Relaxed surfaces of H2Si5Ge2 (Cm)

Miller indices refer to the conventional cell with roughly a = 33.6 Å, b = 3.9 Å, c = 17.8 Å, beta = 87.7°. A slab's termination, or an adsorbate's site, needn't be the most stable one. Unless it was free, the lattice is the bulk crystal's, which may come from another functional.

A (001) slab (12 Ge, 12 H and 30 Si atoms), relaxed in r2SCAN+D4 with the first 30 atoms held:
54
Lattice="3.8864 0 0 -1.9432 16.8236 0 0 0 30.5047" pbc="T T F"
Si 1.943 14.536 11.545
Si 1.943 1.08 11.621
Si 0 4.439 11.583
Si 1.943 7.801 11.585
Si 0 11.159 11.579
Ge 0 2.203 12.414
Ge 1.943 5.56 12.387
Ge 0 8.919 12.389
Ge 1.943 12.292 12.364
Ge 0 15.647 12.38
Ge 1.943 5.563 14.832
Ge 0 8.922 14.831
Ge 1.943 12.287 14.81
Ge 0 15.648 14.832
Ge 0 2.2 14.854
Si 1.943 3.326 15.649
Si 0 6.682 15.641
Si 1.943 10.047 15.628
Si 0 13.4 15.621
Si 1.943 16.773 15.644
Si 1.943 3.34 17.992
Si 0 6.687 17.988
Si 1.943 10.044 17.975
Si 0 13.381 17.959
Si 1.943 16.8 17.994
Si 1.943 1.101 18.726
Si 0 4.451 18.742
Si 1.943 7.807 18.727
Si 0 11.154 18.724
Ge 1.943 14.524 18.764
H 0 0.009 7.012
H 1.943 3.287 7.007
H 0 6.621 6.955
H 1.943 10.099 6.967
H 0.001 13.401 6.98
Si 0 6.639 8.449
Si 1.943 3.3 8.502
Si 1.943 10.085 8.462
Si 0 13.418 8.475
Si 1.944 16.794 8.507
Si 0 4.422 9.236
Ge 1.943 7.803 9.199
Si 0 11.181 9.23
Si 1.944 14.543 9.204
Si 1.943 1.074 9.272
H 1.943 1.113 20.22
H 0 4.45 20.237
H 1.943 7.815 20.223
H 0 11.142 20.218
Si 1.944 14.275 21.144
H 1.943 12.798 21.361
Si 0 15.084 22.172
H 0.001 16.57 22.174
H 0.001 14.633 23.594
